Relaxed structures from a DFT study of Ni at the Σ11 (113)[1-10] symmetric tilt grain boundary in fcc Cu

They can include metastable forms and reference structures, such as a clean host or a free molecule. Learned potentials proposed many of the starting structures, and made any amorphous part.

A periodic cell (Cu107Ni), relaxed in r2SCAN:
108
Lattice="10.727 0 0 0 10.727 0 0 0 10.727" pbc="T T T"
Cu -0.001 0 0
Cu 3.575 0 0
Ni 7.15 0 -0.001
Cu 1.788 1.787 0
Cu 5.372 1.778 0
Cu 8.929 1.779 0
Cu 3.578 3.572 0
Cu 7.151 3.576 0
Cu 10.724 3.573 0
Cu 1.787 5.363 0
Cu 5.363 5.363 0
Cu 8.939 5.363 0
Cu 3.578 7.154 0
Cu 7.151 7.151 0
Cu 10.724 7.154 0
Cu 1.787 8.939 0
Cu 5.372 8.948 0
Cu 8.93 8.948 0
Cu 1.788 0 1.788
Cu 5.372 0 1.778
Cu 8.928 0 1.777
Cu 3.577 1.786 1.786
Cu 7.15 1.779 1.778
Cu 10.724 1.786 1.786
Cu 1.787 3.575 1.787
Cu 5.365 3.573 1.786
Cu 8.937 3.573 1.786
Cu 3.576 5.363 1.788
Cu 7.151 5.363 1.788
Cu 10.725 5.363 1.787
Cu 1.787 7.152 1.787
Cu 5.365 7.153 1.786
Cu 8.937 7.154 1.786
Cu 3.577 8.941 1.786
Cu 7.15 8.948 1.779
Cu 10.724 8.941 1.787
Cu 3.578 -0.001 3.573
Cu 7.15 0 3.575
Cu 10.723 0 3.573
Cu 1.787 1.787 3.575
Cu 5.365 1.786 3.574
Cu 8.936 1.786 3.573
Cu 3.576 3.574 3.575
Cu 7.151 3.572 3.573
Cu 10.725 3.575 3.575
Cu 1.787 5.363 3.575
Cu 5.364 5.363 3.575
Cu 8.938 5.363 3.575
Cu 3.576 7.152 3.575
Cu 7.151 7.154 3.573
Cu 10.725 7.152 3.575
Cu 1.788 8.939 3.575
Cu 5.365 8.941 3.574
Cu 8.937 8.941 3.573
Cu 1.787 0 5.364
Cu 5.363 0 5.364
Cu 8.938 0 5.364
Cu 3.576 1.787 5.364
Cu 7.151 1.787 5.364
Cu 10.725 1.787 5.363
Cu 1.787 3.575 5.364
Cu 5.364 3.574 5.364
Cu 8.938 3.575 5.364
Cu 3.576 5.363 5.364
Cu 7.151 5.363 5.364
Cu 10.726 5.363 5.364
Cu 1.787 7.152 5.364
Cu 5.364 7.152 5.364
Cu 8.938 7.152 5.363
Cu 3.577 8.939 5.364
Cu 7.151 8.939 5.363
Cu 10.725 8.94 5.364
Cu 3.578 0 7.155
Cu 7.151 -0.001 7.152
Cu 10.724 0 7.154
Cu 1.787 1.787 7.152
Cu 5.365 1.785 7.154
Cu 8.937 1.786 7.153
Cu 3.576 3.575 7.152
Cu 7.151 3.573 7.154
Cu 10.725 3.575 7.152
Cu 1.787 5.363 7.152
Cu 5.364 5.363 7.152
Cu 8.938 5.364 7.152
Cu 3.576 7.152 7.152
Cu 7.151 7.154 7.154
Cu 10.725 7.152 7.152
Cu 1.787 8.939 7.152
Cu 5.365 8.941 7.154
Cu 8.937 8.941 7.154
Cu 1.787 0 8.939
Cu 5.373 -0.001 8.949
Cu 8.93 0 8.949
Cu 3.578 1.785 8.941
Cu 7.151 1.779 8.948
Cu 10.724 1.786 8.941
Cu 1.788 3.574 8.94
Cu 5.365 3.573 8.941
Cu 8.937 3.574 8.941
Cu -0.001 5.363 8.94
Cu 3.576 5.363 8.94
Cu 7.151 5.364 8.939
Cu 1.788 7.152 8.94
Cu 5.365 7.154 8.941
Cu 8.937 7.153 8.941
Cu 3.577 8.941 8.941
Cu 7.152 8.948 8.949
Cu 10.724 8.941 8.941

A periodic cell (Cu108Ni), relaxed in r2SCAN:
109
Lattice="10.727 0 0 0 10.727 0 0 0 10.727" pbc="T T T"
Cu 0.083 0.022 0.084
Cu 3.491 0.02 0.083
Cu 5.381 0.023 1.787
Cu 8.919 0.024 1.786
Ni 1.789 1.02 1.783
Cu 7.149 1.815 1.787
Cu 3.803 1.958 1.787
Cu 10.5 1.959 1.788
Cu 1.787 3.565 1.786
Cu 5.435 3.66 1.787
Cu 8.865 3.659 1.787
Cu 3.578 5.381 1.786
Cu 7.15 5.378 1.786
Cu 10.722 5.379 1.786
Cu 5.441 7.097 1.786
Cu 8.859 7.096 1.786
Cu 1.785 7.179 1.786
Cu 3.834 8.806 1.786
Cu 10.463 8.807 1.784
Cu 7.151 8.952 1.786
Cu 1.784 9.666 1.79
Cu 0.082 0.021 3.49
Cu 3.49 0.021 3.489
Cu 7.151 0.02 3.579
Cu 5.388 1.806 3.604
Cu 8.912 1.806 3.604
Cu 3.602 3.63 3.603
Cu 7.15 3.594 3.602
Cu 10.697 3.63 3.605
Cu 1.786 5.381 3.578
Cu 5.381 5.38 3.601
Cu 8.919 5.38 3.601
Cu 3.603 7.136 3.605
Cu 10.696 7.136 3.604
Cu 7.15 7.166 3.604
Cu 5.394 8.959 3.611
Cu 8.906 8.959 3.611
Cu 1.784 1.957 3.801
Cu 1.787 8.808 3.838
Cu 5.347 0.021 5.347
Cu 8.952 0.02 5.348
Cu 1.787 0.024 5.381
Cu 3.603 1.805 5.387
Cu 7.15 1.791 5.375
Cu 10.696 1.806 5.389
Cu 5.378 3.587 5.378
Cu 8.921 3.587 5.379
Cu 1.786 3.659 5.435
Cu 3.6 5.379 5.381
Cu 7.15 5.38 5.381
Cu 10.7 5.38 5.382
Cu 1.786 7.097 5.442
Cu 5.379 7.172 5.379
Cu 8.921 7.172 5.38
Cu 3.612 8.96 5.395
Cu 7.15 8.972 5.379
Cu 10.688 8.959 5.395
Cu 3.578 0.02 7.15
Cu 7.15 0.02 7.15
Cu 10.722 0.02 7.15
Cu 5.375 1.791 7.149
Cu 3.601 3.593 7.149
Cu 7.15 3.582 7.15
Cu 10.698 3.593 7.15
Cu 1.786 5.378 7.15
Cu 5.38 5.38 7.149
Cu 3.603 7.166 7.15
Cu 7.15 7.178 7.15
Cu 1.786 8.952 7.15
Cu 5.378 8.973 7.15
Cu 1.786 1.815 7.15
Cu 8.924 1.791 7.15
Cu 8.919 5.379 7.15
Cu 10.696 7.166 7.151
Cu 8.921 8.973 7.151
Cu 1.786 0.023 8.919
Cu 3.604 1.806 8.911
Cu 7.15 1.791 8.924
Cu 10.696 1.805 8.911
Cu 5.378 3.587 8.921
Cu 8.922 3.587 8.922
Cu 1.787 3.66 8.864
Cu 3.6 5.379 8.918
Cu 7.15 5.379 8.918
Cu 10.699 5.379 8.918
Cu 1.786 7.097 8.859
Cu 5.38 7.172 8.92
Cu 8.92 7.172 8.92
Cu 3.61 8.959 8.905
Cu 7.15 8.972 8.921
Cu 10.689 8.96 8.906
Cu 5.348 0.021 8.951
Cu 8.952 0.021 8.952
Cu 1.787 1.957 10.495
Cu 1.787 8.808 10.465
Cu 7.149 0.02 10.721
Cu 5.388 1.806 10.696
Cu 8.912 1.805 10.697
Cu 3.603 3.629 10.696
Cu 7.149 3.594 10.698
Cu 10.697 3.629 10.696
Cu 1.787 5.38 10.722
Cu 5.38 5.379 10.699
Cu 8.919 5.379 10.699
Cu 3.604 7.135 10.694
Cu 10.696 7.134 10.695
Cu 7.15 7.165 10.696
Cu 5.394 8.959 10.688
Cu 8.905 8.96 10.687

A periodic cell (Cu175Ni), relaxed in r2SCAN with the first 24 atoms held:
176
Lattice="5.0567 -8.3857 0 5.0567 8.3857 0 0 0 24.0057" pbc="T T T"
Cu 5.689 -6.271 0
Cu 1.896 -2.078 0
Cu 4.424 -2.078 0
Cu 6.953 -2.078 0
Cu 3.16 2.115 0
Cu 5.689 2.115 0
Cu 8.217 2.115 0
Cu 4.424 6.308 0
Cu 3.16 -3.997 1.195
Cu 5.689 -3.997 1.195
Cu 1.896 0.196 1.195
Cu 4.425 0.196 1.195
Cu 6.953 0.196 1.195
Cu 9.481 0.196 1.195
Cu 3.16 4.389 1.195
Cu 5.689 4.389 1.195
Cu 3.16 -3.997 22.811
Cu 5.689 -3.997 22.811
Cu 1.896 0.196 22.811
Cu 4.425 0.196 22.811
Cu 6.953 0.196 22.811
Cu 9.481 0.196 22.811
Cu 3.16 4.389 22.811
Cu 5.689 4.389 22.811
Cu 4.427 -5.915 2.204
Cu 3.163 -1.722 2.204
Cu 5.691 -1.722 2.204
Cu 8.22 -1.722 2.204
Cu 1.899 2.47 2.204
Cu 4.427 2.471 2.204
Cu 6.956 2.471 2.204
Cu 5.691 6.664 2.204
Cu 4.429 -3.625 3.328
Cu 6.958 -3.626 3.327
Cu 0.637 0.567 3.329
Cu 3.165 0.567 3.329
Cu 5.694 0.568 3.329
Cu 8.223 0.568 3.329
Cu 4.43 4.76 3.328
Cu 6.958 4.76 3.329
Cu 5.697 -5.538 4.375
Cu 1.905 -1.345 4.376
Cu 4.433 -1.345 4.376
Cu 6.962 -1.345 4.375
Cu 3.169 2.847 4.375
Cu 5.697 2.848 4.376
Cu 8.226 2.848 4.376
Cu 4.433 7.041 4.376
Cu 3.172 -3.247 5.475
Cu 5.701 -3.247 5.474
Cu 1.908 0.947 5.476
Cu 4.435 0.947 5.478
Cu 6.965 0.946 5.475
Cu 9.495 0.946 5.478
Cu 3.172 5.138 5.474
Cu 5.7 5.139 5.475
Cu 4.442 -5.156 6.533
Cu 6.968 -5.156 6.531
Cu 0.647 -0.962 6.534
Cu 3.176 -0.962 6.534
Cu 5.704 -0.964 6.532
Cu 8.233 -0.963 6.533
Cu 4.438 3.23 6.534
Cu 6.968 3.23 6.533
Cu 5.713 -7.055 7.64
Cu 1.915 -2.861 7.633
Cu 4.445 -2.867 7.633
Cu 6.972 -2.868 7.631
Cu 3.172 1.33 7.64
Cu 5.706 1.329 7.632
Cu 8.237 1.329 7.632
Cu 4.441 5.52 7.633
Cu 3.184 -4.775 8.678
Cu 5.716 -4.785 8.682
Cu 1.918 -0.572 8.68
Cu 4.447 -0.583 8.676
Cu 6.975 -0.583 8.677
Cu 9.502 -0.583 8.677
Cu 3.177 3.601 8.682
Cu 5.71 3.611 8.678
Cu 4.462 -6.676 9.799
Cu 3.186 -2.48 9.8
Cu 5.714 -2.487 9.8
Cu 8.242 -2.487 9.801
Ni 1.922 1.709 9.793
Cu 4.439 1.709 9.798
Cu 6.978 1.708 9.8
Cu 5.714 5.906 9.8
Cu 4.449 -4.4 10.807
Cu 6.979 -4.415 10.801
Cu 0.666 -0.196 10.803
Cu 3.177 -0.197 10.802
Cu 5.711 -0.208 10.806
Cu 8.245 -0.208 10.806
Cu 4.452 3.985 10.807
Cu 6.979 3.986 10.807
Cu 5.729 -6.323 11.985
Cu 1.929 -2.124 12.001
Cu 4.456 -2.125 11.999
Cu 6.985 -2.131 11.998
Cu 3.186 2.062 11.986
Cu 5.72 2.066 12
Cu 8.252 2.066 11.999
Cu 4.459 6.261 11.999
Cu 4.457 -4.403 13.195
Cu 6.985 -4.403 13.19
Cu 0.663 -0.208 13.193
Cu 3.194 -0.208 13.193
Cu 5.723 -0.209 13.196
Cu 8.248 -0.209 13.196
Cu 4.455 3.982 13.195
Cu 6.985 3.984 13.195
Cu 4.456 -6.676 14.2
Cu 3.19 -2.483 14.203
Cu 5.719 -2.485 14.202
Cu 8.246 -2.486 14.202
Cu 1.926 1.71 14.198
Cu 4.452 1.71 14.201
Cu 6.983 1.709 14.203
Cu 5.718 5.902 14.202
Cu 3.186 -4.773 15.327
Cu 5.716 -4.774 15.326
Cu 1.923 -0.579 15.325
Cu 4.451 -0.581 15.326
Cu 6.979 -0.582 15.328
Cu 9.507 -0.581 15.326
Cu 3.185 3.612 15.326
Cu 5.715 3.613 15.327
Cu 5.711 -7.055 16.372
Cu 1.918 -2.861 16.374
Cu 4.447 -2.862 16.373
Cu 6.975 -2.862 16.375
Cu 3.182 1.331 16.372
Cu 5.71 1.331 16.372
Cu 8.239 1.331 16.372
Cu 4.446 5.524 16.373
Cu 4.443 -5.154 17.473
Cu 6.971 -5.154 17.474
Cu 0.65 -0.961 17.473
Cu 3.179 -0.96 17.473
Cu 5.707 -0.96 17.474
Cu 8.236 -0.961 17.474
Cu 4.442 3.232 17.472
Cu 6.971 3.232 17.474
Cu 3.175 -3.245 18.531
Cu 5.702 -3.245 18.531
Cu 1.91 0.948 18.531
Cu 4.438 0.948 18.53
Cu 6.967 0.948 18.531
Cu 9.495 0.948 18.53
Cu 3.175 5.14 18.531
Cu 5.702 5.14 18.53
Cu 5.699 -5.537 19.631
Cu 1.907 -1.344 19.631
Cu 4.435 -1.344 19.631
Cu 6.963 -1.344 19.631
Cu 3.171 2.849 19.631
Cu 5.699 2.849 19.631
Cu 8.228 2.849 19.631
Cu 4.435 7.042 19.631
Cu 4.431 -3.625 20.678
Cu 6.959 -3.625 20.678
Cu 0.638 0.568 20.678
Cu 3.166 0.568 20.678
Cu 5.695 0.568 20.678
Cu 8.223 0.568 20.678
Cu 4.431 4.76 20.678
Cu 6.959 4.761 20.677
Cu 4.427 -5.914 21.802
Cu 3.163 -1.722 21.802
Cu 5.692 -1.722 21.802
Cu 8.22 -1.722 21.802
Cu 1.899 2.471 21.802
Cu 4.427 2.471 21.802
Cu 6.956 2.471 21.801
Cu 5.691 6.664 21.802

A periodic cell (Cu175Ni), relaxed in r2SCAN with the first 24 atoms held:
176
Lattice="5.0567 -8.3857 0 5.0567 8.3857 0 0 0 24.0057" pbc="T T T"
Cu 5.689 -6.271 0
Cu 1.896 -2.078 0
Cu 4.424 -2.078 0
Cu 6.953 -2.078 0
Cu 3.16 2.115 0
Cu 5.689 2.115 0
Cu 8.217 2.115 0
Cu 4.424 6.308 0
Cu 3.16 -3.997 1.195
Cu 5.689 -3.997 1.195
Cu 1.896 0.196 1.195
Cu 4.425 0.196 1.195
Cu 6.953 0.196 1.195
Cu 9.481 0.196 1.195
Cu 3.16 4.389 1.195
Cu 5.689 4.389 1.195
Cu 3.16 -3.997 22.811
Cu 5.689 -3.997 22.811
Cu 1.896 0.196 22.811
Cu 4.425 0.196 22.811
Cu 6.953 0.196 22.811
Cu 9.481 0.196 22.811
Cu 3.16 4.389 22.811
Cu 5.689 4.389 22.811
Cu 4.428 -5.915 2.204
Cu 3.163 -1.722 2.204
Cu 5.691 -1.722 2.204
Cu 8.22 -1.722 2.203
Cu 1.899 2.47 2.205
Cu 4.427 2.47 2.205
Cu 6.955 2.471 2.204
Cu 5.692 6.664 2.204
Cu 4.43 -3.626 3.329
Cu 6.958 -3.626 3.327
Cu 0.637 0.567 3.329
Cu 3.165 0.567 3.329
Cu 5.694 0.567 3.329
Cu 8.222 0.567 3.328
Cu 4.43 4.759 3.327
Cu 6.958 4.76 3.329
Cu 5.699 -5.538 4.379
Cu 1.905 -1.346 4.376
Cu 4.433 -1.345 4.375
Cu 6.962 -1.346 4.374
Cu 3.169 2.848 4.377
Cu 5.696 2.849 4.379
Cu 8.226 2.847 4.376
Cu 4.433 7.039 4.374
Cu 3.172 -3.247 5.476
Cu 5.702 -3.248 5.475
Cu 1.908 0.946 5.476
Cu 4.436 0.946 5.476
Cu 6.964 0.945 5.474
Cu 9.493 0.945 5.474
Cu 3.172 5.138 5.472
Cu 5.699 5.138 5.476
Cu 4.441 -5.156 6.533
Cu 6.974 -5.154 6.541
Cu 0.646 -0.965 6.532
Cu 3.176 -0.96 6.533
Cu 5.706 -0.965 6.533
Cu 8.232 -0.966 6.531
Cu 4.433 3.232 6.542
Cu 6.966 3.23 6.533
Cu 5.706 -7.056 7.629
Cu 1.914 -2.864 7.632
Cu 4.446 -2.864 7.632
Cu 6.979 -2.874 7.634
Cu 3.179 1.341 7.634
Cu 5.708 1.329 7.629
Cu 8.235 1.328 7.629
Cu 4.438 5.512 7.634
Cu 3.183 -4.775 8.676
Cu 5.723 -4.774 8.676
Cu 1.918 -0.579 8.675
Cu 4.446 -0.579 8.675
Cu 6.974 -0.585 8.675
Cu 9.503 -0.585 8.675
Ni 3.184 3.611 8.675
Cu 5.7 3.61 8.675
Cu 4.451 -6.676 9.797
Cu 3.187 -2.483 9.799
Cu 5.715 -2.483 9.799
Cu 8.243 -2.495 9.791
Cu 1.927 1.719 9.791
Cu 4.444 1.718 9.791
Cu 6.976 1.709 9.797
Cu 5.715 5.902 9.798
Cu 4.455 -4.4 10.804
Cu 6.989 -4.403 10.796
Cu 0.659 -0.205 10.804
Cu 3.185 -0.204 10.805
Cu 5.711 -0.205 10.804
Cu 8.242 -0.212 10.803
Cu 4.444 3.982 10.797
Cu 6.978 3.985 10.805
Cu 5.723 -6.319 11.997
Cu 1.928 -2.127 11.999
Cu 4.457 -2.126 11.999
Cu 6.985 -2.128 11.997
Cu 3.194 2.065 12.001
Cu 5.721 2.066 11.998
Cu 8.25 2.065 11.998
Cu 4.457 6.257 11.997
Cu 4.456 -4.401 13.193
Cu 6.982 -4.4 13.19
Cu 0.665 -0.207 13.193
Cu 3.193 -0.208 13.194
Cu 5.722 -0.207 13.194
Cu 8.25 -0.21 13.193
Cu 4.458 3.985 13.191
Cu 6.984 3.984 13.193
Cu 4.454 -6.677 14.202
Cu 3.19 -2.483 14.202
Cu 5.719 -2.483 14.202
Cu 8.246 -2.485 14.202
Cu 1.926 1.71 14.202
Cu 4.455 1.71 14.202
Cu 6.984 1.708 14.202
Cu 5.717 5.903 14.202
Cu 3.186 -4.773 15.325
Cu 5.714 -4.773 15.326
Cu 1.922 -0.58 15.326
Cu 4.451 -0.58 15.327
Cu 6.979 -0.58 15.327
Cu 9.507 -0.58 15.327
Cu 3.186 3.613 15.325
Cu 5.715 3.613 15.327
Cu 5.711 -7.054 16.372
Cu 1.918 -2.862 16.372
Cu 4.446 -2.862 16.372
Cu 6.974 -2.862 16.373
Cu 3.182 1.331 16.372
Cu 5.711 1.332 16.373
Cu 8.239 1.332 16.374
Cu 4.446 5.524 16.373
Cu 4.442 -5.153 17.474
Cu 6.971 -5.153 17.473
Cu 0.65 -0.96 17.473
Cu 3.179 -0.961 17.473
Cu 5.707 -0.96 17.474
Cu 8.235 -0.961 17.473
Cu 4.442 3.233 17.473
Cu 6.971 3.233 17.474
Cu 3.174 -3.245 18.53
Cu 5.702 -3.245 18.531
Cu 1.91 0.948 18.53
Cu 4.438 0.948 18.53
Cu 6.967 0.948 18.531
Cu 9.496 0.948 18.531
Cu 3.174 5.141 18.53
Cu 5.702 5.141 18.531
Cu 5.699 -5.536 19.63
Cu 1.907 -1.344 19.631
Cu 4.435 -1.344 19.631
Cu 6.963 -1.344 19.631
Cu 3.171 2.849 19.631
Cu 5.699 2.849 19.63
Cu 8.228 2.849 19.631
Cu 4.435 7.042 19.631
Cu 4.43 -3.625 20.678
Cu 6.959 -3.625 20.678
Cu 0.638 0.568 20.677
Cu 3.167 0.568 20.678
Cu 5.695 0.568 20.677
Cu 8.223 0.568 20.678
Cu 4.431 4.761 20.678
Cu 6.959 4.761 20.677
Cu 4.428 -5.915 21.802
Cu 3.163 -1.721 21.802
Cu 5.691 -1.722 21.802
Cu 8.22 -1.721 21.802
Cu 1.899 2.471 21.801
Cu 4.427 2.472 21.802
Cu 6.955 2.471 21.802
Cu 5.691 6.664 21.802

A periodic cell (Cu175Ni), relaxed in r2SCAN with the first 24 atoms held:
176
Lattice="5.0567 -8.3857 0 5.0567 8.3857 0 0 0 24.0057" pbc="T T T"
Cu 5.689 -6.271 0
Cu 1.896 -2.078 0
Cu 4.424 -2.078 0
Cu 6.953 -2.078 0
Cu 3.16 2.115 0
Cu 5.689 2.115 0
Cu 8.217 2.115 0
Cu 4.424 6.308 0
Cu 3.16 -3.997 1.195
Cu 5.689 -3.997 1.195
Cu 1.896 0.196 1.195
Cu 4.425 0.196 1.195
Cu 6.953 0.196 1.195
Cu 9.481 0.196 1.195
Cu 3.16 4.389 1.195
Cu 5.689 4.389 1.195
Cu 3.16 -3.997 22.811
Cu 5.689 -3.997 22.811
Cu 1.896 0.196 22.811
Cu 4.425 0.196 22.811
Cu 6.953 0.196 22.811
Cu 9.481 0.196 22.811
Cu 3.16 4.389 22.811
Cu 5.689 4.389 22.811
Cu 4.427 -5.915 2.204
Cu 3.163 -1.722 2.204
Cu 5.691 -1.722 2.204
Cu 8.219 -1.722 2.204
Cu 1.899 2.471 2.204
Cu 4.427 2.471 2.204
Cu 6.956 2.471 2.204
Cu 5.691 6.664 2.203
Cu 4.429 -3.626 3.328
Cu 6.958 -3.626 3.328
Cu 0.637 0.568 3.328
Cu 3.165 0.568 3.329
Cu 5.694 0.567 3.329
Cu 8.222 0.568 3.329
Cu 4.429 4.761 3.328
Cu 6.958 4.761 3.328
Cu 5.697 -5.538 4.375
Cu 1.904 -1.344 4.375
Cu 4.433 -1.345 4.376
Cu 6.961 -1.344 4.376
Cu 3.169 2.848 4.376
Cu 5.697 2.848 4.376
Cu 8.226 2.848 4.376
Cu 4.433 7.041 4.375
Cu 3.171 -3.246 5.475
Cu 5.7 -3.246 5.474
Cu 1.907 0.946 5.476
Cu 4.436 0.947 5.476
Cu 6.965 0.947 5.476
Cu 9.493 0.946 5.476
Cu 3.172 5.14 5.475
Cu 5.7 5.14 5.475
Cu 4.44 -5.155 6.533
Cu 6.968 -5.155 6.533
Cu 0.647 -0.962 6.534
Cu 3.175 -0.962 6.534
Cu 5.704 -0.962 6.533
Cu 8.232 -0.962 6.534
Cu 4.439 3.231 6.534
Cu 6.968 3.231 6.534
Cu 5.707 -7.056 7.634
Cu 1.914 -2.864 7.633
Cu 4.443 -2.864 7.632
Cu 6.971 -2.864 7.632
Cu 3.177 1.331 7.636
Cu 5.707 1.329 7.634
Cu 8.237 1.33 7.636
Cu 4.442 5.522 7.633
Cu 3.183 -4.776 8.68
Cu 5.71 -4.776 8.679
Cu 1.917 -0.582 8.68
Cu 4.445 -0.583 8.679
Cu 6.974 -0.583 8.679
Cu 9.502 -0.582 8.681
Cu 3.18 3.61 8.681
Cu 5.71 3.611 8.68
Cu 4.455 -6.677 9.813
Cu 3.187 -2.487 9.804
Cu 5.713 -2.488 9.802
Cu 8.239 -2.487 9.804
Cu 1.914 1.709 9.813
Cu 4.447 1.708 9.805
Cu 6.979 1.708 9.805
Cu 5.713 5.906 9.804
Cu 4.456 -4.412 10.813
Cu 6.97 -4.412 10.814
Cu 0.657 -0.197 10.815
Cu 3.185 -0.208 10.81
Cu 5.714 -0.211 10.809
Cu 8.242 -0.208 10.81
Cu 4.449 3.985 10.81
Cu 6.979 3.986 10.81
Ni 5.723 -6.325 12.003
Cu 1.928 -2.125 12.003
Cu 4.456 -2.129 12.003
Cu 6.987 -2.13 12.004
Cu 3.181 2.066 12.003
Cu 5.723 2.066 12.003
Cu 8.265 2.067 12.004
Cu 4.458 6.261 12.003
Cu 4.465 -4.412 13.193
Cu 6.979 -4.413 13.193
Cu 0.664 -0.198 13.191
Cu 3.192 -0.208 13.197
Cu 5.721 -0.211 13.197
Cu 8.25 -0.208 13.197
Cu 4.457 3.986 13.197
Cu 6.987 3.986 13.196
Cu 4.46 -6.676 14.194
Cu 3.193 -2.487 14.203
Cu 5.719 -2.488 14.204
Cu 8.245 -2.487 14.203
Cu 1.919 1.709 14.194
Cu 4.452 1.708 14.202
Cu 6.984 1.708 14.201
Cu 5.718 5.906 14.203
Cu 3.188 -4.775 15.325
Cu 5.715 -4.776 15.328
Cu 1.922 -0.581 15.326
Cu 4.45 -0.583 15.328
Cu 6.979 -0.582 15.328
Cu 9.508 -0.582 15.326
Cu 3.185 3.61 15.326
Cu 5.715 3.611 15.327
Cu 5.71 -7.056 16.372
Cu 1.918 -2.863 16.373
Cu 4.447 -2.864 16.374
Cu 6.974 -2.864 16.374
Cu 3.18 1.331 16.37
Cu 5.71 1.33 16.372
Cu 8.241 1.331 16.37
Cu 4.446 5.522 16.373
Cu 4.443 -5.155 17.474
Cu 6.971 -5.155 17.474
Cu 0.65 -0.962 17.473
Cu 3.178 -0.962 17.473
Cu 5.707 -0.962 17.474
Cu 8.236 -0.962 17.473
Cu 4.443 3.231 17.473
Cu 6.971 3.231 17.473
Cu 3.174 -3.246 18.531
Cu 5.703 -3.246 18.532
Cu 1.91 0.946 18.53
Cu 4.438 0.947 18.529
Cu 6.967 0.947 18.53
Cu 9.495 0.946 18.53
Cu 3.175 5.14 18.531
Cu 5.703 5.14 18.53
Cu 5.699 -5.538 19.631
Cu 1.906 -1.345 19.631
Cu 4.435 -1.344 19.631
Cu 6.963 -1.345 19.631
Cu 3.171 2.848 19.63
Cu 5.699 2.848 19.631
Cu 8.228 2.848 19.63
Cu 4.435 7.041 19.631
Cu 4.43 -3.626 20.678
Cu 6.959 -3.626 20.678
Cu 0.638 0.567 20.678
Cu 3.166 0.567 20.677
Cu 5.695 0.567 20.677
Cu 8.223 0.568 20.677
Cu 4.431 4.76 20.678
Cu 6.959 4.76 20.678
Cu 4.427 -5.915 21.802
Cu 3.163 -1.722 21.802
Cu 5.691 -1.722 21.802
Cu 8.22 -1.722 21.801
Cu 1.899 2.471 21.802
Cu 4.427 2.471 21.801
Cu 6.955 2.471 21.801
Cu 5.691 6.664 21.802
